Relaxed structures: P63/mmc V2AlC(0001) on Pnnm PtO2(100)

10 cells of V2AlC(0001) on 5 of PtO2(100), with [14-50] along [012]; the film is strained by +3.7% and −4.2% in the plane and +0.3% along its normal. The learned potential PET-MAD placed the film on the substrate, for up to three pairs of terminations. DFT then relaxed up to 6 Å on each side of the interface, with the rest of the substrate held and the rest of the film rigid, and the same atoms of each slab alone.

The strained slab of P63/mmc V2AlC(0001) alone (20 Al, 20 C and 40 V atoms), relaxed in r2SCAN+rVV10:
80
Lattice="-6.3087 4.5249 0 -3.1543 -9.0497 0 0 0 24" pbc="T T F"
V -4.096 -7.082 6.501
V -6.935 -6.177 6.501
V -1.888 -5.272 6.501
V -4.727 -4.367 6.501
V -7.566 -3.462 6.501
V -2.519 -2.557 6.501
V -5.358 -1.652 6.501
V -0.311 -0.747 6.501
V -3.15 0.158 6.501
V -5.989 1.063 6.501
C -2.923 -8.259 7.556
C -3.554 -5.544 7.556
C -6.393 -4.639 7.556
C -1.346 -3.734 7.556
C -4.185 -2.829 7.556
C -7.024 -1.924 7.556
C -1.977 -1.019 7.556
C -4.816 -0.114 7.556
C -2.608 1.696 7.556
C -5.447 2.601 7.556
V -2.386 -6.728 8.71
V -5.225 -5.823 8.71
V -8.064 -4.918 8.71
V -3.017 -4.013 8.71
V -5.856 -3.108 8.71
V -0.809 -2.204 8.71
V -3.648 -1.299 8.71
V -6.487 -0.394 8.71
V -1.44 0.511 8.71
V -4.279 1.416 8.71
Al -4.039 -6.988 10.877
Al -6.878 -6.083 10.877
Al -1.831 -5.178 10.877
Al -4.669 -4.273 10.877
Al -7.508 -3.369 10.877
Al -2.461 -2.463 10.877
Al -5.3 -1.558 10.877
Al -0.253 -0.654 10.877
Al -3.092 0.251 10.877
Al -5.931 1.156 10.877
V -2.378 -6.711 13.029
V -5.217 -5.806 13.029
V -8.056 -4.901 13.029
V -3.009 -3.996 13.029
V -5.848 -3.091 13.029
V -0.801 -2.186 13.029
V -3.64 -1.281 13.029
V -6.479 -0.376 13.029
V -1.432 0.529 13.029
V -4.271 1.434 13.029
C -2.91 -8.23 14.166
C -3.541 -5.516 14.166
C -6.38 -4.611 14.166
C -1.333 -3.706 14.166
C -4.172 -2.801 14.166
C -7.011 -1.896 14.166
C -1.964 -0.991 14.166
C -4.803 -0.086 14.166
C -2.595 1.724 14.166
C -5.434 2.629 14.166
V -4.074 -7.035 15.289
V -6.913 -6.131 15.289
V -1.866 -5.226 15.289
V -4.705 -4.321 15.289
V -7.544 -3.416 15.289
V -2.497 -2.511 15.289
V -5.336 -1.606 15.289
V -0.289 -0.701 15.289
V -3.128 0.204 15.289
V -5.966 1.109 15.289
Al -2.412 -6.759 17.494
Al -5.251 -5.854 17.494
Al -8.09 -4.949 17.494
Al -3.043 -4.044 17.494
Al -5.882 -3.139 17.494
Al -0.835 -2.234 17.494
Al -3.674 -1.329 17.494
Al -6.513 -0.424 17.494
Al -1.466 0.481 17.494
Al -4.305 1.386 17.494

The interface (20 Al, 20 C, 100 O, 50 Pt and 40 V atoms), relaxed in r2SCAN+rVV10:
230
Lattice="-6.3087 4.5249 0 -3.1543 -9.0497 0 0 0 48" pbc="T T F"
O -3.154 -7.605 6.859
O -6.309 -3.081 6.859
O -3.154 -3.081 6.859
O -6.309 1.444 6.859
O -3.154 1.444 6.859
Pt -4.734 -6.779 7.705
Pt -7.889 -2.254 7.705
Pt -4.734 -2.254 7.705
Pt -1.58 -2.254 7.705
Pt -4.734 2.271 7.705
O -6.31 -5.677 8.322
O -3.156 -5.677 8.322
O -6.31 -1.152 8.322
O -3.156 -1.152 8.322
O -6.31 3.373 8.322
O -7.885 -3.425 9.297
O -4.73 -3.425 9.297
O -1.576 -3.425 9.297
O -4.73 1.1 9.297
O -1.576 1.1 9.297
Pt -6.308 -4.525 9.939
Pt -3.154 -4.526 9.939
Pt -6.308 -0.001 9.939
Pt -3.154 -0.001 9.939
Pt -6.308 4.524 9.939
O -7.885 -5.605 10.59
O -4.73 -5.605 10.59
O -7.885 -1.08 10.59
O -4.73 -1.08 10.59
O -1.576 -1.08 10.59
O -3.153 -7.861 11.552
O -6.307 -3.336 11.552
O -3.153 -3.336 11.552
O -6.307 1.189 11.552
O -3.153 1.189 11.552
Pt -4.731 -6.787 12.197
Pt -7.886 -2.262 12.197
Pt -4.732 -2.262 12.197
Pt -1.577 -2.262 12.197
Pt -4.731 2.262 12.197
O -6.309 -5.703 12.826
O -3.154 -5.703 12.826
O -6.309 -1.178 12.826
O -3.154 -1.178 12.826
O -6.309 3.347 12.826
O -7.886 -3.44 13.819
O -4.731 -3.44 13.819
O -1.577 -3.44 13.819
O -4.731 1.085 13.819
O -1.577 1.085 13.819
Pt -6.309 -4.525 14.448
Pt -3.154 -4.525 14.448
Pt -6.309 0 14.448
Pt -3.154 0 14.448
Pt 0 0 14.448
O -7.886 -5.609 15.077
O -4.731 -5.609 15.077
O -7.886 -1.085 15.077
O -4.732 -1.085 15.077
O -1.577 -1.085 15.077
O -3.154 -7.872 16.07
O -6.309 -3.347 16.07
O -3.154 -3.347 16.07
O -6.309 1.178 16.07
O -3.154 1.178 16.07
Pt -4.731 -6.787 16.699
Pt -7.886 -2.262 16.699
Pt -4.732 -2.262 16.699
Pt -1.577 -2.262 16.699
Pt -4.731 2.262 16.699
O -6.309 -5.703 17.328
O -3.154 -5.703 17.328
O -6.309 -1.178 17.328
O -3.154 -1.178 17.328
O -6.309 3.347 17.328
O -7.886 -3.44 18.32
O -4.731 -3.44 18.32
O -1.577 -3.44 18.32
O -4.731 1.085 18.32
O -1.577 1.085 18.32
Pt -6.309 -4.525 18.949
Pt -3.154 -4.525 18.949
Pt -6.309 0 18.949
Pt -3.154 0 18.949
Pt 0 0 18.949
O -7.886 -5.609 19.579
O -4.731 -5.609 19.579
O -7.886 -1.085 19.579
O -4.732 -1.085 19.579
O -1.577 -1.085 19.579
O -3.154 -7.872 20.571
O -6.309 -3.347 20.571
O -3.154 -3.347 20.571
O -6.309 1.178 20.571
O -3.154 1.178 20.571
Pt -4.731 -6.787 21.2
Pt -7.886 -2.262 21.2
Pt -4.732 -2.262 21.2
Pt -1.577 -2.262 21.2
Pt -4.731 2.262 21.2
O -6.309 -5.703 21.829
O -3.154 -5.703 21.829
O -6.309 -1.178 21.829
O -3.154 -1.178 21.829
O -6.309 3.347 21.829
O -7.886 -3.44 22.822
O -4.731 -3.44 22.822
O -1.577 -3.44 22.822
O -4.731 1.085 22.822
O -1.577 1.085 22.822
Pt -9.458 -4.523 23.439
Pt -6.307 -4.523 23.448
Pt -3.158 -4.52 23.44
Pt -6.311 0.004 23.449
Pt -3.152 0.004 23.446
O -4.737 -5.613 24.035
O -7.888 -1.081 24.041
O -1.572 -1.091 24.003
O -7.88 -5.621 24.073
O -4.735 -1.081 24.083
O -3.145 -7.879 25.053
O -6.323 -3.348 25.067
O -3.16 -3.325 25.055
O -6.31 1.189 25.064
O -3.115 1.165 25.072
Pt -1.571 -2.19 25.627
Pt -4.69 -6.766 25.672
Pt -4.758 -2.254 25.693
Pt -7.899 -2.245 25.668
Pt -4.702 2.258 25.675
O -6.274 -5.749 26.329
O -3.138 -5.72 26.35
O -3.165 -1.198 26.336
O -6.365 -1.206 26.366
O -6.278 3.295 26.363
O -4.619 -7.72 27.397
O -4.76 -3.394 27.41
O -7.881 -3.232 27.372
O -1.569 -3.013 27.41
O -4.724 1.006 27.404
Pt -3.029 -4.234 27.917
Pt -3.095 -8.803 28.029
Pt -6.166 -4.606 28.121
Pt -6.685 0.115 28.058
Pt -3.19 -0.108 28.17
O -7.858 -5.67 28.797
O -1.448 -0.905 28.982
Al -4.752 1.565 29.131
O -5.735 -1.4 29.23
Al -3.037 -7.23 29.955
Al -6.19 -3.066 29.982
Al -1.205 -2.388 30.06
Al -5.738 -5.773 30.228
Al -4.198 -1.236 30.156
O -3.926 -5.727 30.255
Al -3.414 -3.941 30.289
O -7.737 -2.112 30.316
Al -6.982 -0.448 30.339
Al -2.1 0.328 30.289
Al -8.488 -5.149 30.436
V -3.166 1.556 32.334
V -5.998 2.354 32.33
V -3.483 -8.454 32.379
V -4.085 -5.698 32.387
V -6.921 -4.806 32.42
V -1.865 -3.861 32.415
V -4.744 -2.99 32.352
V -7.578 -2.116 32.395
V -2.556 -1.206 32.372
V -5.36 -0.255 32.474
C -4.648 -7.244 33.468
C -2.426 -5.434 33.481
C -5.25 -4.526 33.505
C -8.127 -3.627 33.503
C -3.081 -2.715 33.51
C -5.919 -1.81 33.505
C -0.861 -0.931 33.461
C -3.672 0.008 33.501
C -4.34 2.711 33.485
C -6.539 0.908 33.56
V -2.982 -6.959 34.623
V -5.817 -6.061 34.621
V -3.606 -4.243 34.63
V -6.442 -3.346 34.638
V -1.399 -2.422 34.643
V -4.236 -1.531 34.638
V -7.094 -0.633 34.647
V -2.03 0.285 34.618
V -4.858 1.193 34.647
V -5.51 3.884 34.614
Al -3.537 -8.522 36.792
Al -4.168 -5.807 36.792
Al -7.007 -4.902 36.792
Al -1.96 -3.997 36.792
Al -4.799 -3.092 36.792
Al -7.638 -2.187 36.792
Al -2.591 -1.282 36.792
Al -5.43 -0.377 36.792
Al -3.222 1.433 36.792
Al -6.061 2.338 36.792
V -2.987 -6.988 38.955
V -5.826 -6.083 38.955
V -3.618 -4.273 38.955
V -6.457 -3.368 38.955
V -1.41 -2.463 38.955
V -4.249 -1.558 38.955
V -7.088 -0.653 38.955
V -2.041 0.252 38.955
V -4.88 1.157 38.955
V -5.511 3.872 38.955
C -4.663 -7.28 40.094
C -2.455 -5.47 40.094
C -5.294 -4.565 40.094
C -8.133 -3.66 40.094
C -3.086 -2.755 40.094
C -5.925 -1.85 40.094
C -0.878 -0.945 40.094
C -3.717 -0.04 40.094
C -6.555 0.865 40.094
C -4.347 2.675 40.094
V -3.498 -8.472 41.163
V -4.129 -5.757 41.163
V -6.968 -4.852 41.163
V -1.921 -3.947 41.163
V -4.76 -3.042 41.163
V -7.599 -2.137 41.163
V -2.552 -1.232 41.163
V -5.391 -0.327 41.163
V -3.183 1.483 41.163
V -6.021 2.388 41.163

The strained slab of P63/mmc V2AlC(0001) alone (20 Al, 20 C and 40 V atoms), relaxed in r2SCAN+rVV10:
80
Lattice="-6.3087 4.5249 0 -3.1543 -9.0497 0 0 0 24" pbc="T T F"
Al -2.885 -6.858 6.556
Al -5.724 -5.954 6.556
Al -8.563 -5.048 6.556
Al -3.516 -4.144 6.556
Al -6.354 -3.239 6.556
Al -1.308 -2.334 6.556
Al -4.147 -1.429 6.556
Al -6.985 -0.524 6.556
Al -1.938 0.381 6.556
Al -4.777 1.286 6.556
V -3.427 -8.394 8.713
V -4.058 -5.679 8.713
V -6.896 -4.774 8.713
V -1.849 -3.869 8.713
V -4.688 -2.964 8.713
V -7.527 -2.059 8.713
V -2.48 -1.154 8.713
V -5.319 -0.249 8.713
V -3.111 1.56 8.713
V -5.95 2.466 8.713
C -4.599 -7.213 9.841
C -2.391 -5.403 9.841
C -5.23 -4.498 9.841
C -8.069 -3.593 9.841
C -3.022 -2.688 9.841
C -5.861 -1.783 9.841
C -0.814 -0.878 9.841
C -3.653 0.027 9.841
C -6.492 0.932 9.841
C -4.284 2.742 9.841
V -2.932 -6.932 10.966
V -5.77 -6.027 10.966
V -8.609 -5.122 10.966
V -3.562 -4.218 10.966
V -6.401 -3.312 10.966
V -1.354 -2.408 10.966
V -4.193 -1.502 10.966
V -7.032 -0.598 10.966
V -1.985 0.307 10.966
V -4.824 1.212 10.966
Al -3.49 -8.49 13.123
Al -4.12 -5.775 13.123
Al -6.959 -4.87 13.123
Al -1.913 -3.966 13.123
Al -4.751 -3.061 13.123
Al -7.59 -2.156 13.123
Al -2.543 -1.251 13.123
Al -5.382 -0.346 13.123
Al -3.174 1.464 13.123
Al -6.013 2.369 13.123
V -2.94 -6.957 15.285
V -5.779 -6.052 15.285
V -3.571 -4.242 15.285
V -6.41 -3.337 15.285
V -1.363 -2.432 15.285
V -4.202 -1.527 15.285
V -7.04 -0.622 15.285
V -1.994 0.283 15.285
V -4.832 1.188 15.285
V -5.463 3.903 15.285
C -4.615 -7.248 16.424
C -2.407 -5.439 16.424
C -5.246 -4.534 16.424
C -8.085 -3.629 16.424
C -3.038 -2.724 16.424
C -5.877 -1.819 16.424
C -0.83 -0.914 16.424
C -3.669 -0.009 16.424
C -6.508 0.896 16.424
C -4.3 2.706 16.424
V -3.45 -8.44 17.493
V -4.081 -5.725 17.493
V -6.92 -4.82 17.493
V -1.873 -3.916 17.493
V -4.712 -3.01 17.493
V -7.551 -2.105 17.493
V -2.504 -1.201 17.493
V -5.343 -0.296 17.493
V -3.135 1.514 17.493
V -5.974 2.419 17.493
